Relaxed surfaces of GaYBaTaN3 (P21/m)

Miller indices refer to the conventional cell with roughly a = 7.9 Å, b = 4.1 Å, c = 15.0 Å, beta = 95.6°. A slab's termination, or an adsorbate's site, needn't be the most stable one. Unless it was free, the lattice is the bulk crystal's, which may come from another functional.

A (001) slab (4 Ba, 4 Ga, 12 N, 4 Ta and 4 Y atoms), relaxed in PBEsol:
28
Lattice="4.083 0 0 0 7.9384 0 0 0 28.0595" pbc="T T F"
Ba 3.062 1.628 7.928
Ba 3.062 5.593 7.896
N 1.021 3.621 8.02
N 1.021 7.566 8.011
Ta 1.021 3.608 9.894
Ta 1.021 7.579 9.883
N 3.062 3.605 10.317
N 3.062 7.584 10.322
N 1.021 1.621 10.408
N 1.021 5.598 10.451
Y 3.062 5.573 11.51
Y 3.062 1.621 11.553
Ga 1.021 3.403 13.567
Ga 1.021 0.673 13.893
Ga 3.062 7.265 14.166
Ga 3.062 4.536 14.492
Y 1.021 2.365 16.549
Y 1.021 6.317 16.507
N 3.062 2.341 17.608
N 1.021 0.354 17.738
N 1.021 4.334 17.743
N 3.062 6.317 17.652
Ta 3.062 0.359 18.177
Ta 3.062 4.33 18.166
N 3.062 0.373 20.048
N 3.062 4.318 20.04
Ba 1.021 6.31 20.132
Ba 1.021 2.345 20.163
